Relaxed structures from a DFT study of interstitial O near the interface of amorphous SiO2 on amorphous InGaZnO4

They can include metastable forms and reference structures, such as a clean host or a free molecule. Learned potentials proposed many of the starting structures, and made any amorphous part.

A periodic cell (Ga40In40O301Si70Zn40, charge +1, net moment 1 μB), relaxed in HSE06:
491
Lattice="11 11 0 -11 11 0 0 0 26.3236" pbc="T T T"
O -6.273 10.306 0.012
O -4.144 15.572 0.022
O 7.597 9.946 0.117
O -3.429 9.959 0.133
Si -1.751 10.08 0.057
Si 9.29 10.072 0.086
O -1.301 11.538 0.401
O 9.703 11.543 0.435
O -4.315 12.901 0.409
O 6.705 12.901 0.414
O 1.524 7.516 0.494
O 4.64 14.75 0.543
O 1.532 18.474 0.517
Zn 0.42 5.787 0.572
Zn -2.175 13.158 0.594
Zn 8.825 13.165 0.595
O -6.376 14.774 0.56
Zn 0.407 16.784 0.598
O 2.169 2.477 0.723
O 2.076 10.46 0.736
Ga -4.758 11.156 0.704
Ga 6.279 11.16 0.703
O 2.18 13.498 0.701
O -8.897 10.422 0.81
In -5.638 5.784 0.896
In 5.371 5.813 0.906
O -1.494 6.067 0.952
O -1.519 17.047 0.958
O -4.42 7.465 1.109
O -1.088 9.041 1.155
O -1.026 20.047 1.172
O 6.54 7.594 1.269
Ga 0.724 8.731 1.817
In -2.47 7.558 1.86
O 3.68 8.525 1.856
In -2.336 18.585 1.914
Ga 0.945 19.713 1.908
Zn 3.011 3.847 1.976
Zn 2.993 14.858 1.968
O -1.951 3.216 2.197
O 1.053 4.715 2.17
In -9.09 11.984 2.197
In 1.959 11.977 2.155
O -1.94 14.211 2.192
O 1.038 15.706 2.186
O 6.2 10.71 2.471
O -4.949 10.764 2.466
Zn 5.583 8.841 2.598
O 4.381 5.401 2.701
O 2.774 8.183 2.727
Zn -6.368 9.355 2.724
O 4.324 16.366 2.671
O -8.273 8.434 2.839
Ga -0.302 3.584 2.862
Ga -0.284 14.546 2.864
O -0.019 7.457 3.058
O 0.826 10.133 3.103
O -0.042 18.45 3.068
O 0.756 21.22 3.14
O 0.417 12.897 3.239
O 5.982 13.745 3.218
O -4.994 13.803 3.186
O 0.451 1.982 3.305
O -7.484 10.914 3.326
O 3.504 10.872 3.267
O -7.865 13.515 3.442
O 3.098 13.516 3.424
Zn -3.135 13.45 3.457
Zn 7.858 13.488 3.493
O -2.834 8.536 3.632
O 8.164 8.521 3.688
Zn 3.682 17.959 3.747
Ga 5.552 15.438 3.783
Ga -5.387 15.472 3.81
O -3.992 5.564 3.906
Zn 0.818 5.88 3.875
Zn -3.604 10.275 3.859
Zn 7.552 10.326 3.942
Zn 0.818 16.871 3.907
Zn 3.844 6.865 3.992
In 5.049 12.045 3.976
In -5.968 12.177 4.015
O -3.924 16.571 3.962
Ga -8.737 9.823 4.157
O -5.849 8.186 4.264
Ga 2.252 10.038 4.272
O -2.455 11.811 4.252
O 8.608 11.876 4.306
O 5.256 8.086 4.358
O -0.618 4.508 4.492
O -0.581 15.45 4.511
In -0.313 0.619 4.687
In -1.039 8.15 4.745
In -0.386 11.62 4.662
In -1 19.15 4.781
O 2.415 6.101 4.945
Zn -4.161 7.364 4.851
O 2.442 17.102 4.936
Zn 6.923 7.302 5.039
Ga -8.422 13.196 5.183
Ga 2.618 13.196 5.169
O 6.193 10.803 5.263
O -4.852 10.862 5.265
In -2.565 4.94 5.358
O -9.225 11.541 5.4
O 1.747 11.55 5.414
In -2.512 15.866 5.372
O 4.772 15.516 5.451
O -6.22 15.598 5.461
O 2.691 8.96 5.636
O -3.7 14.141 5.595
O 7.337 14.166 5.601
O -8.333 8.997 5.711
O -0.401 9.821 5.679
O -0.448 20.831 5.728
O -2.408 6.95 5.788
O -2.315 17.89 5.844
O 4.283 12.78 5.868
O -6.718 12.892 5.905
Zn -5.942 9.289 5.988
Zn 5.107 9.29 6.008
O 0.194 7.008 6.08
O 0.235 17.998 6.094
O -0.829 1.857 6.347
O 1.878 3.55 6.256
Zn -0.108 3.663 6.346
Ga 3.163 4.95 6.329
O -0.884 12.841 6.316
O 1.908 14.526 6.268
Ga 3.18 15.959 6.295
In -3.074 12.243 6.376
In 8.006 12.292 6.418
Zn -0.08 14.62 6.395
Ga 1.895 7.52 6.502
Ga 1.93 18.513 6.529
Ga -5.341 14.52 6.747
Ga 5.691 14.523 6.75
O -4.757 7.942 6.971
O 6.296 7.934 7.01
O -1.532 4.792 7.274
In -8.973 10.47 7.266
In 2.041 10.464 7.297
O -1.52 15.753 7.295
O 3.015 6.391 7.437
O -2.786 10.483 7.403
Ga -0.959 6.615 7.503
O 8.208 10.523 7.478
O 3.038 17.364 7.452
Ga -0.961 17.608 7.492
Zn -0.925 9.8 7.563
O -6.741 10.148 7.577
O 4.257 10.128 7.571
Ga 4.531 11.955 7.639
O -4.863 12.832 7.621
O 6.154 12.832 7.598
Zn -0.925 20.815 7.616
O -4.39 4.915 7.682
Ga -6.486 11.968 7.654
O -4.395 15.897 7.69
Ga -3.453 8.843 7.891
Ga 7.569 8.866 7.947
O -7.004 14.892 7.904
O 4.023 14.862 7.895
O 1.592 8.603 8.139
O -1.761 8.112 8.235
O -8.247 12.264 8.161
O 2.766 12.252 8.162
O 1.606 19.604 8.171
O -1.746 19.113 8.255
Zn -0.6 1.653 8.382
Zn -5.294 6.63 8.403
Zn 5.744 6.619 8.441
O 0.33 10.957 8.45
Zn -0.64 12.625 8.364
Ga 2.407 3.012 8.486
O -10.654 10.969 8.466
O -2.51 13.21 8.454
O 8.512 13.239 8.456
Ga 2.411 14.007 8.451
Ga -3.02 4.039 8.614
Ga -3.023 15.014 8.615
O 0.568 14.24 8.721
O 0.579 3.259 8.762
O 0.396 6.153 8.771
O 0.394 17.138 8.764
In 2.313 6.975 9.396
Ga -4.203 12.486 9.426
Ga 6.81 12.492 9.412
In 2.304 17.965 9.407
O -6.64 7.644 9.511
O 4.368 7.645 9.508
O -4.133 9.142 9.591
O 6.873 9.126 9.639
Ga -0.2 4.689 9.67
In -6.237 9.62 9.734
O -5.976 11.714 9.688
O 5.039 11.71 9.665
Ga -0.205 15.67 9.653
In 4.774 9.619 9.756
Zn -6.161 15.087 9.848
Zn 4.835 15.082 9.829
O -2.033 4.91 9.923
O -4.369 14.306 9.94
O 6.634 14.31 9.927
O -2.039 15.895 9.924
Zn 0.912 9.654 10.018
Zn 0.934 20.654 10.014
O 3.118 14.013 10.245
O -7.864 14.013 10.266
O -4.69 6.145 10.433
O -4.694 17.136 10.442
O 3.506 5.559 10.568
O 3.513 16.551 10.565
O 2.858 10.129 10.741
O -8.137 10.126 10.759
O -3.339 11.723 10.849
O 7.669 11.732 10.84
In -2.655 9.695 10.924
O -0.702 10.365 10.859
O 10.315 10.368 10.867
In 8.36 9.713 10.95
In -7.832 12.12 11.035
In 3.153 12.124 11.013
O 1.393 7.999 11.082
O 1.393 18.993 11.09
Ga -3.054 5.843 11.222
Ga -3.05 16.834 11.224
O 0.547 4.981 11.332
Ga -6.207 6.732 11.324
Ga 4.788 6.734 11.332
O 0.544 15.968 11.316
O -1.218 2.512 11.447
O -1.224 13.508 11.44
Zn 2.378 4.286 11.531
Zn 2.379 15.284 11.523
O -2.009 7.277 11.68
O -2.012 18.271 11.684
In -3.25 13.646 11.835
In 7.754 13.649 11.832
Ga -0.399 0.906 11.88
Ga -0.411 11.901 11.873
O 1.299 1.597 12.006
O 1.29 12.586 11.998
O -6.24 8.488 12.065
O 4.759 8.498 12.06
O 5.731 13.502 12.347
In 0.141 6.913 12.354
O -5.273 13.497 12.359
In 0.139 17.907 12.351
Zn -0.425 3.847 12.626
O -3.387 4.632 12.572
Zn -0.42 14.839 12.617
O -3.39 15.628 12.576
In -8.294 8.91 12.743
In 2.705 8.918 12.742
O -3.421 9.48 12.832
O 7.586 9.489 12.852
O 4.58 5.716 13.076
O -7.378 12.136 13.095
O 3.62 12.139 13.071
O 4.579 16.711 13.075
O 2.207 6.863 13.38
O -1.064 11.039 13.431
O 9.938 11.043 13.433
O 2.203 17.856 13.381
O 2.474 4.176 13.462
Zn -2.482 7.894 13.548
Ga -5.24 9.194 13.539
Ga 5.76 9.201 13.541
Si 5.132 12.547 13.541
O 2.471 15.171 13.454
Zn -2.483 18.89 13.549
Si -5.864 12.541 13.557
O -0.748 5.504 13.658
O -0.587 8.383 13.707
O -5.059 11.131 13.674
O 5.937 11.138 13.665
O -0.745 16.495 13.651
O -0.588 19.382 13.701
O -9.624 10.124 13.759
O 1.375 10.128 13.761
Zn -3.082 11.188 13.794
Zn 7.916 11.196 13.825
Si 3.132 5.628 13.899
In -5.024 15.228 13.898
In 5.977 15.233 13.893
Si 3.131 16.621 13.897
In 1.925 2.073 14.015
O -2.758 13.091 14.009
In 1.924 13.068 14.004
O 8.243 13.1 14.017
O -0.128 13.684 14.146
O -0.126 2.689 14.151
Si -0.155 9.872 14.162
Si -0.155 20.87 14.157
O -4.334 7.77 14.421
O 6.654 7.766 14.412
O -6.91 9.219 14.52
O 4.084 9.225 14.517
O -5.855 13.548 14.79
O 5.136 13.552 14.775
Si -1.515 2.551 14.982
Si -1.518 13.545 14.975
Si -1.228 5.457 15.199
Si -1.235 16.449 15.19
O -2.334 6.645 15.418
O -2.34 17.641 15.401
O -1.891 4.027 15.543
O -4.63 5.309 15.524
O 3.428 5.646 15.486
O -1.903 15.022 15.529
O -4.636 16.309 15.527
O 3.425 16.639 15.484
Si -3.982 6.734 15.633
Si -3.987 17.734 15.625
O -0.634 10.021 15.72
O -0.635 21.015 15.716
O -8.893 13.003 15.985
O 2.115 13 15.973
O 0.046 5.699 16.141
Si -6.935 9.694 16.086
Si 4.059 9.696 16.084
O 0.034 16.682 16.14
O -1.26 1.544 16.214
O -1.264 12.546 16.213
O -5.616 10.604 16.283
O 5.379 10.607 16.271
O 7.895 10.791 16.444
O -8.248 10.511 16.516
O 2.747 10.511 16.526
O -3.102 10.788 16.465
Si -1.493 11.012 16.659
Si 9.506 11.008 16.652
Si 3.596 5.123 17.015
Si 3.59 16.121 17.015
O -4.332 7.393 17.06
O 6.672 7.399 17.051
O -6.758 8.46 17.094
O 4.244 8.46 17.09
Si 2.467 11.998 17.15
O -6.614 14.74 17.074
O 4.387 14.741 17.072
Si -4.489 11.195 17.25
Si 6.509 11.197 17.235
Si -8.532 11.991 17.151
O -4.696 12.789 17.415
O 6.306 12.79 17.402
O 2.098 4.969 17.632
Si 0.582 5.523 17.639
O 2.091 15.962 17.627
Si 0.575 16.517 17.637
Si -5.728 7.498 17.876
Si 5.276 7.499 17.87
Si -6.05 13.527 17.949
Si 4.954 13.528 17.943
O 4.465 6.116 17.958
O -7.221 12.417 18.019
O 3.783 12.418 18.015
O 4.455 17.116 17.96
O -1.083 10.777 18.191
O 9.907 10.764 18.184
O -9.738 11.908 18.224
O 1.258 11.941 18.221
O 0.56 7.006 18.293
O 0.556 18.006 18.276
O -0.406 4.554 18.486
O -0.414 15.559 18.499
O -4.529 10.531 18.723
O 6.468 10.528 18.705
Si -0.091 0.707 19.048
Si -0.088 11.726 19.054
O -0.923 2.075 19.274
O -5.263 8.081 19.324
O 5.742 8.077 19.317
O -0.935 13.085 19.297
O -5.666 14.092 19.424
O 5.345 14.089 19.418
O 2.595 8.12 19.606
O 2.589 19.12 19.593
Si -0.667 3.584 19.748
Si 1.154 7.391 19.728
Si 1.15 18.388 19.712
Si -0.675 14.596 19.768
Si -5.139 9.608 19.89
Si 5.874 9.603 19.88
O -6.665 9.967 20.315
O 4.355 9.962 20.329
O 3.103 14.982 20.436
O 3.101 3.99 20.466
O 0.168 8.406 20.505
O -10.753 11.033 20.466
O 0.265 11.045 20.466
O 0.16 19.395 20.493
O 1.353 6.037 20.576
O 1.354 17.032 20.552
O 0.634 3.528 20.688
O -1.898 4.118 20.681
O 0.633 14.53 20.698
Si -6.316 14.843 20.676
Si 4.685 14.842 20.664
O -1.897 15.147 20.711
O 5.231 5.359 20.867
Si -7.679 8.838 20.85
Si 3.329 8.84 20.862
O 5.226 16.359 20.857
Si 1.756 4.577 21.102
Si 1.767 15.578 21.084
O -4.287 9.794 21.241
O 6.755 9.783 21.212
Si 0.608 9.737 21.328
Si 0.598 20.723 21.322
O -6.963 7.672 21.735
O 4.037 7.669 21.747
O -8.829 9.596 21.694
O 2.18 9.605 21.702
O -6.038 14.006 22.029
O 4.953 14.01 22.021
Si -6.008 6.411 22.057
Si 4.978 6.4 22.072
Si -2.189 3.966 22.262
Si -2.191 14.98 22.291
O -4.536 6.95 22.401
O 6.448 6.929 22.441
O -3.465 14.036 22.533
O 7.529 14.036 22.515
O 1.877 4.714 22.7
O -0.179 9.813 22.717
Si 6.762 10.366 22.737
O 1.91 15.729 22.678
O -0.18 20.786 22.713
O -2.114 8.03 22.824
Si -4.259 10.367 22.769
O 6.084 11.829 22.838
O -4.924 11.837 22.897
O -2.13 19.022 22.88
O -0.864 3.417 23.002
O -2.474 5.407 23.011
Si -4.893 13.434 23
Si 6.105 13.423 22.977
O -0.856 14.439 23.014
O -2.678 10.594 23.088
O 8.336 10.595 23.087
O -2.497 16.404 23.088
Si -3.164 6.878 23.2
O 4.321 5.563 23.322
O 4.354 16.583 23.325
Si -3.193 17.884 23.257
Si -1.579 9.463 23.388
Si 9.428 9.462 23.409
O -4.931 9.36 23.813
O 6.085 9.353 23.769
Si 2.882 5.053 23.897
Si 2.908 16.065 23.881
O -5.217 13.914 24.52
O 5.784 13.866 24.506
Si -0.459 3.439 24.571
Si -0.446 14.442 24.582
O 2.316 6.33 24.741
O 2.332 17.338 24.717
O 0.704 2.355 24.841
O 2.938 3.687 24.786
O -3.447 6.923 24.807
O 0.723 13.363 24.827
O 2.958 14.7 24.766
O -3.487 17.936 24.869
O -1.332 9.399 24.977
O -1.294 20.421 24.99
O -8.202 9.075 25.067
O 2.856 9.078 25.053
O -8.056 11.907 25.102
O 2.979 11.929 25.075
O -0.134 4.93 25.165
O -0.131 15.93 25.184
O -1.89 3.178 25.324
O -1.884 14.172 25.326
Si 2.22 2.357 25.425
Si 2.244 13.368 25.406
In -2.321 5.271 25.601
In -4.865 8.441 25.596
In 6.121 8.493 25.579
In -2.322 16.257 25.599
Si 2.744 7.577 25.686
Si 2.72 18.566 25.695
Si -7.875 10.467 25.875
Si 3.156 10.486 25.855
O 4.334 7.215 26.049
Si -5.07 14.226 26.096
Si 5.944 14.209 26.072
O -6.726 7.268 26.166
O -4.139 4.555 26.299
O 4.777 10.345 26.274

A periodic cell (Ga40In40O301Si70Zn40), relaxed in HSE06:
491
Lattice="11 11 0 -11 11 0 0 0 26.3236" pbc="T T T"
O -6.271 10.324 0.011
O -4.154 15.569 0.026
O -3.431 9.982 0.133
Si -1.753 10.083 0.059
Si 9.301 10.077 0.093
O 7.613 9.956 0.159
O -1.288 11.545 0.381
O 9.734 11.548 0.425
O -4.309 12.906 0.404
O 6.72 12.909 0.4
Zn 0.428 5.799 0.549
O 1.479 7.526 0.475
O -6.39 14.757 0.537
O 1.545 18.492 0.519
Zn -2.151 2.167 0.586
Zn -2.18 13.157 0.572
O 4.643 14.755 0.553
Zn 0.412 16.816 0.613
O 2.141 2.499 0.722
Ga -4.765 11.17 0.709
Ga 6.288 11.167 0.698
O 2.157 13.508 0.719
O -8.893 10.444 0.809
O 2.129 10.463 0.812
In -5.617 5.797 0.911
In 5.336 5.823 0.914
O -1.482 6.048 0.95
O -1.499 17.059 1.018
O -4.359 7.449 1.115
O 6.587 7.493 1.137
O -1.094 9.051 1.156
O -1.024 20.04 1.171
In -2.401 7.534 1.931
Ga 0.715 8.742 1.856
In -2.433 18.618 1.868
Ga 0.931 19.723 1.912
Zn 3.012 3.857 1.977
Zn 3.013 14.854 1.969
O -1.934 3.231 2.18
O 1.054 4.753 2.177
O 3.545 8.073 2.16
In -9.1 12.002 2.199
In 1.912 11.996 2.186
O -1.927 14.205 2.173
O 1.06 15.73 2.194
O -4.96 10.768 2.469
O 6.135 10.828 2.483
O 4.378 5.312 2.697
Zn -6.384 9.371 2.732
O 4.326 16.387 2.678
O -8.273 8.457 2.837
Zn 4.865 9.36 2.775
Ga -0.295 3.622 2.867
O 2.334 8.331 2.914
Ga -0.296 14.603 2.865
O -0.199 7.467 3.063
O -10.251 10.25 3.128
O 0.698 10.271 3.117
O 0.005 18.482 3.092
O -4.976 13.787 3.191
O 5.999 13.821 3.208
O 0.451 2.015 3.318
O 3.552 10.809 3.333
O -7.493 10.926 3.342
O 0.465 13.008 3.324
O -7.867 13.513 3.438
Zn -3.117 13.458 3.45
O 3.145 13.455 3.409
Zn 7.864 13.487 3.453
O -2.874 8.54 3.678
O 8.173 8.547 3.671
Zn 3.666 17.98 3.75
Zn 0.826 5.964 3.848
Zn 3.863 6.888 3.836
Ga -5.384 15.452 3.815
Ga 5.57 15.498 3.8
O -3.972 5.611 3.92
Zn -3.61 10.291 3.856
Zn 7.477 10.317 3.887
Zn 0.819 16.899 3.907
In -5.973 12.183 4.021
In 5.032 12.166 4.007
O -3.958 16.601 3.958
Ga -8.757 9.838 4.157
Ga 2.194 9.911 4.188
O -2.452 11.82 4.247
O -5.868 8.202 4.279
O 8.582 11.867 4.259
O 5.196 8.2 4.398
O -0.624 4.539 4.496
O -0.625 15.515 4.5
In -0.376 11.621 4.647
In -0.343 0.63 4.666
In -1.087 8.172 4.809
In -1.02 19.162 4.765
O 2.445 6.151 4.908
Zn -4.177 7.386 4.885
Zn 6.889 7.38 4.939
O 2.434 17.127 4.946
Ga -8.439 13.2 5.172
Ga 2.561 13.192 5.157
O -4.847 10.879 5.274
O 6.198 10.893 5.274
In -2.564 4.941 5.367
O 1.739 11.546 5.378
O -9.255 11.555 5.402
In -2.559 15.923 5.386
O -6.226 15.577 5.46
O 4.769 15.56 5.459
O -3.704 14.166 5.601
O 7.31 14.182 5.61
O -8.362 9.014 5.715
O 2.606 9.018 5.701
O -0.442 9.842 5.724
O -0.466 20.846 5.718
O -2.361 17.941 5.844
O -2.421 6.945 5.856
O 4.246 12.844 5.887
O -6.745 12.877 5.906
Zn -5.953 9.31 5.985
Zn 5.111 9.326 6.032
O 0.188 7.013 6.094
O 0.212 18.021 6.104
O 1.876 3.564 6.247
O 1.876 14.552 6.226
O -0.875 1.872 6.319
Zn -0.115 3.668 6.326
Ga 3.151 4.979 6.276
O -0.892 12.863 6.302
Zn -0.111 14.65 6.34
Ga 3.16 15.968 6.296
In -3.076 12.256 6.364
In 7.944 12.269 6.371
Ga 1.89 7.529 6.505
Ga 1.911 18.525 6.528
Ga -5.35 14.533 6.76
Ga 5.669 14.536 6.751
O -4.77 7.955 6.973
O 6.28 7.951 7.024
O -1.542 4.787 7.29
In -8.993 10.488 7.261
In 2.006 10.477 7.258
O -1.532 15.781 7.294
O 2.982 6.376 7.438
O -2.82 10.513 7.444
Ga -0.98 6.626 7.511
O 8.184 10.536 7.487
O 3.012 17.374 7.457
Ga -0.976 17.633 7.499
Zn -0.954 9.833 7.604
O -6.752 10.155 7.575
O 4.253 10.151 7.576
Ga -6.497 11.976 7.647
Ga 4.503 11.977 7.642
O -4.871 12.84 7.613
O 6.126 12.847 7.604
Zn -0.948 20.836 7.598
O -4.414 4.919 7.702
O -4.398 15.91 7.695
Ga -3.468 8.853 7.896
Ga 7.56 8.869 7.945
O -7.002 14.895 7.906
O 3.991 14.88 7.896
O 1.59 8.619 8.184
O -8.255 12.268 8.176
O 2.741 12.259 8.163
O 1.602 19.623 8.186
Zn -0.628 1.665 8.345
O -1.775 8.13 8.258
Zn -0.636 12.657 8.337
O -1.752 19.135 8.274
Zn -5.299 6.634 8.405
Zn 5.742 6.63 8.432
O 0.322 10.986 8.448
O -2.512 13.224 8.448
O 8.487 13.235 8.448
Ga 2.402 3.025 8.467
O -10.676 10.986 8.456
Ga 2.4 14.013 8.47
Ga -3.027 4.037 8.606
Ga -3.024 15.024 8.61
O 0.571 3.262 8.747
O 0.568 14.259 8.729
O 0.369 6.168 8.788
O 0.376 17.164 8.779
In 2.303 6.971 9.396
Ga -4.197 12.486 9.41
Ga 6.807 12.492 9.402
In 2.298 17.97 9.407
O -6.644 7.644 9.513
O 4.362 7.642 9.508
O -4.149 9.128 9.6
O 6.86 9.13 9.641
Ga -0.21 4.685 9.662
In -6.248 9.624 9.72
In 4.76 9.623 9.729
O -5.974 11.717 9.684
O 5.029 11.717 9.675
Ga -0.209 15.685 9.653
Zn -6.168 15.086 9.832
Zn 4.832 15.088 9.827
O -2.044 4.893 9.932
O -4.372 14.305 9.937
O 6.625 14.309 9.934
O -2.042 15.889 9.932
Zn 0.925 9.639 9.99
Zn 0.925 20.646 9.994
O -7.875 14.017 10.26
O 3.123 14.012 10.256
O -4.695 6.142 10.441
O -4.692 17.139 10.444
O 3.503 5.56 10.57
O 3.505 16.555 10.569
O -8.14 10.125 10.754
O 2.864 10.123 10.751
O -3.333 11.719 10.836
O 7.663 11.733 10.838
In -2.651 9.688 10.905
In 8.355 9.715 10.933
O -0.693 10.343 10.852
O 10.313 10.356 10.865
In -7.838 12.121 11.014
In 3.164 12.118 11.015
O 1.399 7.992 11.096
O 1.393 18.993 11.098
Ga -3.058 5.836 11.223
Ga -3.053 16.832 11.227
O 0.542 4.97 11.328
Ga -6.212 6.733 11.325
Ga 4.787 6.734 11.325
O 0.542 15.966 11.32
O -1.221 2.503 11.449
O -1.22 13.496 11.441
Zn 2.376 4.285 11.529
Zn 2.377 15.283 11.527
O -2.009 7.268 11.677
O -2.007 18.261 11.689
In -3.247 13.648 11.817
In 7.75 13.653 11.819
Ga -0.4 0.898 11.869
Ga -0.404 11.886 11.854
O 1.297 1.588 12.002
O 1.294 12.576 11.996
O -6.247 8.483 12.071
O 4.757 8.486 12.069
In 0.14 6.903 12.349
O -5.264 13.492 12.359
O 5.733 13.498 12.361
In 0.138 17.901 12.352
Zn -0.422 3.836 12.624
O -3.388 4.629 12.577
Zn -0.42 14.829 12.616
O -3.387 15.623 12.578
In -8.298 8.91 12.735
In 2.704 8.909 12.735
O -3.424 9.477 12.814
O 7.584 9.485 12.839
O 4.581 5.707 13.077
O -7.375 12.133 13.08
O 3.624 12.136 13.079
O 4.578 16.706 13.077
O 2.206 6.855 13.388
O -1.058 11.032 13.419
O 9.941 11.037 13.429
O 2.203 17.852 13.387
O 2.474 4.169 13.462
Zn -2.482 7.895 13.536
Ga -5.24 9.192 13.535
Ga 5.763 9.194 13.538
O 2.471 15.165 13.459
Zn -2.48 18.892 13.543
Si -5.864 12.536 13.551
Si 5.135 12.541 13.552
O -0.747 5.494 13.655
O -0.589 8.375 13.702
O -5.058 11.127 13.673
O 5.94 11.132 13.674
O -0.742 16.485 13.654
O -0.586 19.377 13.706
O -9.621 10.121 13.765
O 1.378 10.118 13.766
Zn -3.078 11.191 13.754
Zn 7.919 11.197 13.793
Si 3.134 5.621 13.9
In -5.023 15.222 13.893
In 5.977 15.226 13.895
Si 3.131 16.617 13.898
In 1.929 2.064 14.006
O -2.755 13.086 14.006
In 1.922 13.057 14.002
O 8.246 13.095 14.015
O -0.125 13.678 14.149
O -0.122 2.683 14.154
Si -0.155 9.864 14.154
Si -0.154 20.866 14.157
O -4.325 7.774 14.42
O 6.67 7.767 14.418
O -6.907 9.217 14.523
O 4.093 9.217 14.521
O -5.86 13.542 14.785
O 5.14 13.546 14.786
Si -1.513 2.543 14.981
Si -1.517 13.535 14.975
Si -1.227 5.448 15.196
Si -1.23 16.439 15.192
O -2.33 6.637 15.419
O -2.332 17.631 15.412
O -1.89 4.02 15.543
O -4.631 5.312 15.522
O 3.43 5.641 15.488
O -1.898 15.012 15.534
O -4.633 16.306 15.522
O 3.428 16.636 15.486
Si -3.976 6.733 15.63
Si -3.978 17.727 15.627
O -0.641 10.011 15.711
O -0.634 21.012 15.715
O -8.883 12.995 15.976
O 2.116 12.989 15.972
O 0.05 5.689 16.136
Si -6.931 9.69 16.087
Si 4.069 9.687 16.087
O 0.043 16.673 16.139
O -1.262 1.538 16.216
O -1.265 12.534 16.212
O -5.616 10.604 16.288
O 5.386 10.599 16.287
O -8.244 10.505 16.522
O 2.755 10.5 16.523
O -3.103 10.777 16.485
O 7.899 10.78 16.47
Si -1.494 11 16.657
Si 9.509 11.002 16.656
Si 3.599 5.121 17.016
Si 3.598 16.12 17.016
O -4.324 7.393 17.058
O 6.678 7.389 17.056
O -6.752 8.456 17.096
O 4.249 8.451 17.093
Si -8.524 11.989 17.148
Si 2.475 11.986 17.146
O -6.612 14.737 17.072
O 4.391 14.737 17.075
Si -4.489 11.193 17.257
Si 6.514 11.19 17.253
O -4.691 12.789 17.418
O 6.312 12.786 17.412
O 2.102 4.971 17.634
Si 0.583 5.518 17.636
O 2.101 15.966 17.633
Si 0.58 16.508 17.637
Si -5.72 7.495 17.875
Si 5.283 7.492 17.874
Si -6.045 13.528 17.95
Si 4.957 13.523 17.945
O 4.471 6.109 17.963
O -7.214 12.415 18.018
O 3.788 12.411 18.011
O 4.468 17.112 17.96
O -1.069 10.754 18.184
O 9.924 10.755 18.186
O -9.729 11.913 18.221
O 1.274 11.916 18.224
O 0.551 7.002 18.287
O 0.544 17.994 18.284
O -0.402 4.545 18.48
O -0.398 15.537 18.49
O -4.54 10.534 18.733
O 6.471 10.53 18.728
Si -0.078 0.703 19.047
Si -0.076 11.703 19.048
O -0.916 2.067 19.273
O -5.257 8.076 19.324
O 5.748 8.075 19.321
O -0.916 13.064 19.28
O -5.664 14.098 19.423
O 5.338 14.084 19.422
O 2.585 8.118 19.598
O 2.578 19.102 19.598
Si -0.662 3.577 19.745
Si 1.145 7.387 19.722
Si 1.134 18.379 19.72
Si -0.661 14.572 19.758
Si -5.145 9.603 19.896
Si 5.869 9.599 19.894
O -6.675 9.952 20.313
O 4.343 9.956 20.32
O 3.102 15 20.442
O 3.111 4.003 20.47
O 0.16 8.398 20.505
O -10.734 11.031 20.464
O 0.268 11.032 20.466
O 0.15 19.396 20.496
O 1.344 6.032 20.564
O 1.327 17.026 20.567
O 0.642 3.524 20.682
O -1.901 4.104 20.668
O 0.641 14.515 20.699
Si -6.306 14.846 20.681
Si 4.682 14.838 20.669
O -1.895 15.104 20.683
O 5.253 5.356 20.878
Si -7.686 8.821 20.853
Si 3.323 8.83 20.856
O 5.239 16.349 20.862
Si 1.758 4.579 21.101
Si 1.76 15.576 21.097
O -4.299 9.785 21.248
O 6.727 9.773 21.241
Si 0.605 9.725 21.333
Si 0.597 20.721 21.328
O -6.967 7.655 21.732
O 4.033 7.66 21.735
O -8.832 9.579 21.701
O 2.177 9.591 21.704
O -6.031 13.996 22.023
O 4.94 13.998 22.023
Si -6.004 6.402 22.06
Si 4.984 6.402 22.079
Si -2.197 3.96 22.25
Si -2.188 14.972 22.267
O -4.538 6.954 22.398
O 6.44 6.955 22.457
O -3.455 14.018 22.524
O 7.516 14.036 22.506
O 1.869 4.726 22.697
O -0.178 9.807 22.722
O 1.91 15.73 22.69
O -0.181 20.802 22.717
O -2.115 8.03 22.813
Si -4.258 10.362 22.776
Si 6.755 10.363 22.764
O -2.127 19.038 22.846
O -4.927 11.829 22.899
O 6.074 11.827 22.854
O -0.873 3.407 22.987
O -2.475 5.406 22.982
Si -4.886 13.428 22.998
Si 6.096 13.422 22.982
O -0.853 14.452 23.01
O -2.49 16.415 22.987
O -2.674 10.595 23.074
O 8.334 10.606 23.083
Si -3.161 6.874 23.19
Si -3.168 17.878 23.225
O 4.314 5.564 23.319
O 4.358 16.572 23.326
Si -1.582 9.46 23.389
Si 9.423 9.469 23.406
O -4.913 9.352 23.827
O 6.098 9.366 23.822
Si 2.869 5.073 23.9
Si 2.911 16.067 23.893
O -5.21 13.911 24.513
O 5.773 13.876 24.506
Si -0.464 3.44 24.556
Si -0.455 14.476 24.582
O 2.301 6.352 24.731
O 2.354 17.349 24.726
O 0.7 2.357 24.826
O 2.922 3.704 24.784
O -3.437 6.913 24.796
O 0.711 13.392 24.837
O 2.955 14.705 24.783
O -3.427 17.916 24.835
O -1.349 9.395 24.977
O -1.309 20.422 24.988
O -0.138 4.931 25.142
O -8.191 9.088 25.072
O 2.832 9.1 25.086
O -8.055 11.927 25.106
O 2.957 11.934 25.104
O -0.14 15.962 25.19
O -1.895 3.179 25.309
O -1.892 14.203 25.324
Si 2.212 2.373 25.427
Si 2.228 13.379 25.424
In -2.319 5.273 25.607
In -4.824 8.441 25.619
In 6.139 8.45 25.61
Si 2.727 7.588 25.707
In -2.329 16.279 25.667
Si 2.739 18.581 25.706
Si -7.87 10.485 25.878
Si 3.159 10.496 25.888
O 4.314 7.221 26.035
Si -5.072 14.23 26.09
Si 5.945 14.215 26.075
O -6.707 7.285 26.183
O -4.142 4.562 26.293
O 4.772 10.352 26.311
